Relaxed structures from a DFT study of Ir(CO)2 adsorbed on Si-terminated IrSi(011) (axes b < a < c)

They can include metastable forms and reference structures, such as a clean host or a free molecule. Learned potentials proposed many of the starting structures, and made any amorphous part.

A slab (C2Ir49O2Si48), relaxed in rev-vdW-DF2 with the first 48 atoms held:
101
Lattice="13.176 0 0 -5.5698 11.9409 0 0 0 25" pbc="T T F"
Si 6.923 2.416 6
Si -0.296 2.818 6
Si 2.237 5.401 6
Si 8.194 5.803 6
Si -2.449 8.386 6
Si 3.507 8.788 6
Si 6.04 11.371 6
Si -1.179 11.774 6
Ir 0.398 0.6 6.788
Ir 4.62 2.107 6.788
Ir 8.888 3.585 6.788
Ir -0.066 5.092 6.788
Ir 4.201 6.571 6.788
Ir 8.423 8.078 6.788
Ir -0.485 9.556 6.788
Ir 3.737 11.063 6.788
Ir 6.696 0.194 7.05
Ir 10.963 1.672 7.05
Ir 2.009 3.179 7.05
Ir 6.277 4.657 7.05
Ir -2.677 6.164 7.05
Ir 1.59 7.643 7.05
Ir 5.812 9.15 7.05
Ir -3.096 10.628 7.05
Si 2.703 0.961 7.837
Si 8.66 1.364 7.837
Si 11.193 3.947 7.837
Si 3.973 4.349 7.837
Si 6.506 6.932 7.837
Si -0.713 7.334 7.837
Si 1.82 9.917 7.837
Si 7.777 10.319 7.837
Si 12.434 0.724 8.916
Si 5.215 1.126 8.916
Si 7.747 3.709 8.916
Si 0.528 4.111 8.916
Si 3.061 6.694 8.916
Si 9.018 7.096 8.916
Si -1.625 9.68 8.916
Si 4.331 10.082 8.916
Ir 10.131 0.415 9.704
Ir 1.222 1.894 9.704
Ir 5.444 3.401 9.704
Ir 9.712 4.879 9.704
Ir 0.758 6.386 9.704
Ir 5.025 7.864 9.704
Ir -3.929 9.371 9.704
Ir 0.339 10.849 9.704
Ir 7.524 1.513 9.909
Ir -1.379 2.972 9.91
Ir 2.837 4.489 9.913
Ir 7.111 5.954 9.91
Ir -1.847 7.473 9.914
Ir 2.435 8.952 9.928
Ir 6.639 10.462 9.907
Ir -2.262 11.927 9.912
Si 3.512 2.27 10.73
Si 9.515 2.641 10.739
Si -1.176 5.253 10.74
Si 4.823 5.625 10.745
Si 7.318 8.236 10.725
Si 0.134 8.617 10.743
Si 2.633 11.244 10.704
Si -4.561 11.607 10.739
Si 0.101 2.125 11.876
Si 6.131 2.473 11.854
Si 8.583 5.111 11.876
Si 1.444 5.454 11.885
Si 3.886 8.056 11.869
Si -3.255 8.445 11.879
Si -0.784 11.048 11.893
Si 5.211 11.448 11.893
Ir 6.825 0.236 12.482
Ir 5.936 9.219 12.538
Ir 10.975 1.836 12.601
Ir 2.152 3.245 12.581
Ir 6.288 4.808 12.598
Ir -2.541 6.229 12.582
Ir 1.577 7.785 12.574
Ir -3.102 10.789 12.576
Ir 3.275 10.246 12.734
Ir 4.188 1.322 12.776
Ir 8.362 2.848 12.778
Ir -0.504 4.308 12.8
Ir 3.68 5.836 12.804
Ir 7.981 7.303 12.79
Ir -1.026 8.819 12.787
Ir 7.467 11.821 12.797
Si 1.849 1.034 13.411
Si 4.411 3.593 13.414
Si 10.332 4.017 13.41
Si -0.286 6.585 13.418
Si 5.653 7.008 13.413
Si 8.187 9.583 13.401
Si 9.146 0.655 13.555
Si 0.928 9.922 13.575
Ir 2.112 11.402 14.978
C 6.518 0.488 16.043
C 3.118 10.504 16.304
O 5.789 1.127 16.672
O 3.74 9.928 17.087

A slab (C2Ir49O2Si48), relaxed in rev-vdW-DF2 with the first 48 atoms held:
101
Lattice="13.176 0 0 -5.5698 11.9409 0 0 0 25" pbc="T T F"
Si 6.923 2.416 6
Si -0.296 2.818 6
Si 2.237 5.401 6
Si 8.194 5.803 6
Si -2.449 8.386 6
Si 3.507 8.788 6
Si 6.04 11.371 6
Si -1.179 11.774 6
Ir 0.398 0.6 6.788
Ir 4.62 2.107 6.788
Ir 8.888 3.585 6.788
Ir -0.066 5.092 6.788
Ir 4.201 6.571 6.788
Ir 8.423 8.078 6.788
Ir -0.485 9.556 6.788
Ir 3.737 11.063 6.788
Ir 6.696 0.194 7.05
Ir 10.963 1.672 7.05
Ir 2.009 3.179 7.05
Ir 6.277 4.657 7.05
Ir -2.677 6.164 7.05
Ir 1.59 7.643 7.05
Ir 5.812 9.15 7.05
Ir -3.096 10.628 7.05
Si 2.703 0.961 7.837
Si 8.66 1.364 7.837
Si 11.193 3.947 7.837
Si 3.973 4.349 7.837
Si 6.506 6.932 7.837
Si -0.713 7.334 7.837
Si 1.82 9.917 7.837
Si 7.777 10.319 7.837
Si 12.434 0.724 8.916
Si 5.215 1.126 8.916
Si 7.747 3.709 8.916
Si 0.528 4.111 8.916
Si 3.061 6.694 8.916
Si 9.018 7.096 8.916
Si -1.625 9.68 8.916
Si 4.331 10.082 8.916
Ir 10.131 0.415 9.704
Ir 1.222 1.894 9.704
Ir 5.444 3.401 9.704
Ir 9.712 4.879 9.704
Ir 0.758 6.386 9.704
Ir 5.025 7.864 9.704
Ir -3.929 9.371 9.704
Ir 0.339 10.849 9.704
Ir 7.528 1.511 9.912
Ir -1.374 2.987 9.936
Ir 2.837 4.487 9.913
Ir 7.114 5.963 9.91
Ir -1.85 7.475 9.915
Ir 6.635 10.445 9.921
Ir -2.264 11.929 9.908
Ir 2.447 8.986 9.952
Si 3.515 2.266 10.739
Si -1.18 5.271 10.745
Si 4.822 5.634 10.74
Si 0.135 8.626 10.737
Si 9.506 2.656 10.756
Si 7.314 8.237 10.766
Si 2.621 11.263 10.752
Si -4.57 11.608 10.764
Si 5.276 11.424 11.802
Si 0.117 2.117 11.88
Si 6.136 2.492 11.875
Si 8.611 5.147 11.885
Si 1.457 5.476 11.879
Si 3.946 8.082 11.87
Si -3.228 8.466 11.884
Si -0.773 11.087 11.882
Ir 6.857 0.267 12.596
Ir 10.987 1.8 12.581
Ir 2.168 3.263 12.579
Ir 6.303 4.838 12.58
Ir -2.518 6.25 12.607
Ir 1.61 7.809 12.573
Ir -3.078 10.811 12.584
Ir 5.955 9.23 12.708
Ir 4.207 1.34 12.801
Ir 8.362 2.891 12.802
Ir -0.484 4.316 12.779
Ir 3.695 5.858 12.802
Ir 8.011 7.329 12.831
Ir -0.994 8.848 12.795
Ir 3.342 10.235 12.765
Ir 7.527 11.837 12.912
Si 1.891 1.067 13.443
Si 4.424 3.625 13.416
Si 10.363 4.013 13.411
Si -0.26 6.601 13.412
Si 0.992 9.998 13.421
Si 5.671 7.002 13.458
Si 8.252 9.598 13.453
Si 8.937 0.739 13.603
Ir 5.184 11.49 14.442
C 11.721 0.687 15.592
C 4.538 10.257 15.71
O 12.252 1.391 16.339
O 4.143 9.516 16.503

A slab (C2Ir49O2Si48), relaxed in rev-vdW-DF2 with the first 48 atoms held:
101
Lattice="13.176 0 0 -5.5698 11.9409 0 0 0 25" pbc="T T F"
Si 6.923 2.416 6
Si -0.296 2.818 6
Si 2.237 5.401 6
Si 8.194 5.803 6
Si -2.449 8.386 6
Si 3.507 8.788 6
Si 6.04 11.371 6
Si -1.179 11.774 6
Ir 0.398 0.6 6.788
Ir 4.62 2.107 6.788
Ir 8.888 3.585 6.788
Ir -0.066 5.092 6.788
Ir 4.201 6.571 6.788
Ir 8.423 8.078 6.788
Ir -0.485 9.556 6.788
Ir 3.737 11.063 6.788
Ir 6.696 0.194 7.05
Ir 10.963 1.672 7.05
Ir 2.009 3.179 7.05
Ir 6.277 4.657 7.05
Ir -2.677 6.164 7.05
Ir 1.59 7.643 7.05
Ir 5.812 9.15 7.05
Ir -3.096 10.628 7.05
Si 2.703 0.961 7.837
Si 8.66 1.364 7.837
Si 11.193 3.947 7.837
Si 3.973 4.349 7.837
Si 6.506 6.932 7.837
Si -0.713 7.334 7.837
Si 1.82 9.917 7.837
Si 7.777 10.319 7.837
Si 12.434 0.724 8.916
Si 5.215 1.126 8.916
Si 7.747 3.709 8.916
Si 0.528 4.111 8.916
Si 3.061 6.694 8.916
Si 9.018 7.096 8.916
Si -1.625 9.68 8.916
Si 4.331 10.082 8.916
Ir 10.131 0.415 9.704
Ir 1.222 1.894 9.704
Ir 5.444 3.401 9.704
Ir 9.712 4.879 9.704
Ir 0.758 6.386 9.704
Ir 5.025 7.864 9.704
Ir -3.929 9.371 9.704
Ir 0.339 10.849 9.704
Ir 7.527 1.503 9.914
Ir -1.369 2.982 9.927
Ir 2.836 4.492 9.908
Ir 7.111 5.957 9.913
Ir -1.848 7.483 9.908
Ir 2.425 8.942 9.91
Ir 6.64 10.46 9.913
Ir -2.262 11.925 9.911
Si 3.514 2.267 10.725
Si 9.507 2.647 10.745
Si -1.168 5.272 10.705
Si 4.812 5.637 10.739
Si 7.314 8.241 10.73
Si 0.142 8.612 10.739
Si 2.628 11.223 10.74
Si -4.55 11.596 10.745
Si 0.083 2.09 11.87
Si 6.119 2.477 11.879
Si 8.589 5.079 11.893
Si 1.409 5.479 11.893
Si 3.905 8.098 11.876
Si -3.241 8.447 11.853
Si -0.789 11.083 11.876
Si 5.248 11.428 11.885
Ir 2.133 3.251 12.54
Ir -2.55 6.208 12.477
Ir 6.833 0.26 12.583
Ir 10.951 1.818 12.577
Ir 6.272 4.82 12.578
Ir 1.604 7.809 12.601
Ir 5.956 9.218 12.582
Ir -3.084 10.78 12.6
Ir -0.528 4.281 12.74
Ir 4.179 1.335 12.791
Ir 8.349 2.851 12.789
Ir 3.665 5.853 12.798
Ir 7.992 7.294 12.775
Ir -1.01 8.819 12.779
Ir 3.3 10.281 12.801
Ir 7.484 11.809 12.804
Si 9.088 0.617 13.418
Si 1.851 1.04 13.413
Si 4.385 3.615 13.402
Si 5.652 7.008 13.412
Si 8.215 9.566 13.414
Si 0.961 9.989 13.41
Si 10.303 3.955 13.578
Si -0.224 6.628 13.555
Ir -1.704 5.454 14.977
C -2.877 6.501 16.012
C -0.709 4.585 16.329
O 9.565 7.154 16.622
O -0.092 4.033 17.133

A slab (C2Ir49O2Si48), relaxed in rev-vdW-DF2 with the first 48 atoms held:
101
Lattice="13.176 0 0 -5.5698 11.9409 0 0 0 25" pbc="T T F"
Si 6.923 2.416 6
Si -0.296 2.818 6
Si 2.237 5.401 6
Si 8.194 5.803 6
Si -2.449 8.386 6
Si 3.507 8.788 6
Si 6.04 11.371 6
Si -1.179 11.774 6
Ir 0.398 0.6 6.788
Ir 4.62 2.107 6.788
Ir 8.888 3.585 6.788
Ir -0.066 5.092 6.788
Ir 4.201 6.571 6.788
Ir 8.423 8.078 6.788
Ir -0.485 9.556 6.788
Ir 3.737 11.063 6.788
Ir 6.696 0.194 7.05
Ir 10.963 1.672 7.05
Ir 2.009 3.179 7.05
Ir 6.277 4.657 7.05
Ir -2.677 6.164 7.05
Ir 1.59 7.643 7.05
Ir 5.812 9.15 7.05
Ir -3.096 10.628 7.05
Si 2.703 0.961 7.837
Si 8.66 1.364 7.837
Si 11.193 3.947 7.837
Si 3.973 4.349 7.837
Si 6.506 6.932 7.837
Si -0.713 7.334 7.837
Si 1.82 9.917 7.837
Si 7.777 10.319 7.837
Si 12.434 0.724 8.916
Si 5.215 1.126 8.916
Si 7.747 3.709 8.916
Si 0.528 4.111 8.916
Si 3.061 6.694 8.916
Si 9.018 7.096 8.916
Si -1.625 9.68 8.916
Si 4.331 10.082 8.916
Ir 10.131 0.415 9.704
Ir 1.222 1.894 9.704
Ir 5.444 3.401 9.704
Ir 9.712 4.879 9.704
Ir 0.758 6.386 9.704
Ir 5.025 7.864 9.704
Ir -3.929 9.371 9.704
Ir 0.339 10.849 9.704
Ir 7.521 1.499 9.912
Ir -1.376 2.975 9.913
Ir 2.839 4.498 9.928
Ir 7.121 5.965 9.908
Ir -1.855 7.469 9.91
Ir 2.43 8.947 9.907
Ir 6.637 10.455 9.909
Ir -2.261 11.934 9.914
Si 3.508 2.272 10.743
Si 9.504 2.649 10.73
Si -1.186 5.256 10.744
Si 4.831 5.646 10.704
Si 7.303 8.247 10.738
Si 0.126 8.62 10.724
Si 2.632 11.221 10.738
Si -4.558 11.603 10.74
Si 0.087 2.12 11.884
Si 6.098 2.466 11.893
Si 8.58 5.108 11.853
Si 1.413 5.433 11.869
Si 3.926 8.068 11.893
Si -3.242 8.445 11.876
Si -0.786 11.067 11.879
Si 5.244 11.437 11.876
Ir 6.259 4.791 12.481
Ir 1.6 7.782 12.538
Ir 6.843 0.256 12.575
Ir 10.961 1.828 12.581
Ir 2.143 3.226 12.573
Ir -2.546 6.237 12.597
Ir 5.954 9.229 12.599
Ir -3.097 10.778 12.582
Ir 3.656 5.805 12.734
Ir 4.181 1.305 12.787
Ir 8.358 2.861 12.775
Ir -0.512 4.308 12.803
Ir 7.976 7.288 12.776
Ir -1.001 8.826 12.79
Ir 3.311 10.27 12.796
Ir 7.478 11.812 12.799
Si 9.086 0.619 13.411
Si 1.843 1.031 13.418
Si 10.322 4.023 13.414
Si -0.284 6.592 13.413
Si 8.203 9.568 13.409
Si 0.978 9.977 13.401
Si 4.354 3.542 13.575
Si 5.658 7.072 13.555
Ir 5.197 5.24 14.977
C 6.629 4.631 16.038
C 3.961 5.764 16.308
O 7.523 4.249 16.663
O 3.177 6.078 17.096

A slab (C2Ir49O2Si48), relaxed in rev-vdW-DF2 with the first 48 atoms held:
101
Lattice="13.176 0 0 -5.5698 11.9409 0 0 0 25" pbc="T T F"
Si 6.923 2.416 6
Si -0.296 2.818 6
Si 2.237 5.401 6
Si 8.194 5.803 6
Si -2.449 8.386 6
Si 3.507 8.788 6
Si 6.04 11.371 6
Si -1.179 11.774 6
Ir 0.398 0.6 6.788
Ir 4.62 2.107 6.788
Ir 8.888 3.585 6.788
Ir -0.066 5.092 6.788
Ir 4.201 6.571 6.788
Ir 8.423 8.078 6.788
Ir -0.485 9.556 6.788
Ir 3.737 11.063 6.788
Ir 6.696 0.194 7.05
Ir 10.963 1.672 7.05
Ir 2.009 3.179 7.05
Ir 6.277 4.657 7.05
Ir -2.677 6.164 7.05
Ir 1.59 7.643 7.05
Ir 5.812 9.15 7.05
Ir -3.096 10.628 7.05
Si 2.703 0.961 7.837
Si 8.66 1.364 7.837
Si 11.193 3.947 7.837
Si 3.973 4.349 7.837
Si 6.506 6.932 7.837
Si -0.713 7.334 7.837
Si 1.82 9.917 7.837
Si 7.777 10.319 7.837
Si 12.434 0.724 8.916
Si 5.215 1.126 8.916
Si 7.747 3.709 8.916
Si 0.528 4.111 8.916
Si 3.061 6.694 8.916
Si 9.018 7.096 8.916
Si -1.625 9.68 8.916
Si 4.331 10.082 8.916
Ir 10.131 0.415 9.704
Ir 1.222 1.894 9.704
Ir 5.444 3.401 9.704
Ir 9.712 4.879 9.704
Ir 0.758 6.386 9.704
Ir 5.025 7.864 9.704
Ir -3.929 9.371 9.704
Ir 0.339 10.849 9.704
Ir 7.521 1.495 9.947
Ir -1.376 2.976 9.91
Ir 2.834 4.477 9.908
Ir 7.114 5.971 9.922
Ir -1.832 7.494 9.947
Ir 2.441 8.963 9.915
Ir 6.629 10.448 9.918
Ir -2.263 11.927 9.909
Si 9.509 2.652 10.731
Si -1.171 5.253 10.733
Si 4.811 5.643 10.742
Si 0.183 8.625 10.716
Si -4.588 11.625 10.703
Si 3.524 2.255 10.789
Si 7.275 8.252 10.784
Si 2.605 11.237 10.796
Si -3.313 8.417 11.839
Si -0.739 11.137 11.77
Si 0.104 2.132 11.877
Si 6.109 2.493 11.897
Si 8.58 5.124 11.887
Si 1.445 5.489 11.877
Si 3.93 8.143 11.901
Si 5.244 11.429 11.909
Ir -3.043 10.74 12.512
Ir 10.977 1.822 12.563
Ir 2.154 3.285 12.583
Ir 6.282 4.842 12.585
Ir -2.545 6.222 12.577
Ir 1.594 7.825 12.589
Ir 6.762 0.292 12.738
Ir -1.067 8.779 12.689
Ir 5.96 9.252 12.694
Ir 8.363 2.859 12.773
Ir -0.493 4.323 12.788
Ir 3.676 5.877 12.798
Ir 7.992 7.331 12.832
Ir 3.272 10.308 12.849
Ir 7.528 11.79 12.802
Ir 4.176 1.392 12.965
Si 9.078 0.64 13.447
Si 1.82 1.096 13.427
Si 10.336 4.02 13.403
Si -0.284 6.607 13.41
Si 5.645 7.029 13.445
Si 4.399 3.667 13.453
Si 8.213 9.594 13.617
Si 0.994 9.916 13.599
Ir -0.99 10.99 14.403
C -2.809 10.257 14.467
O -3.787 9.73 15.104
C -0.552 11.675 16.072
O 5.303 0.155 17.112
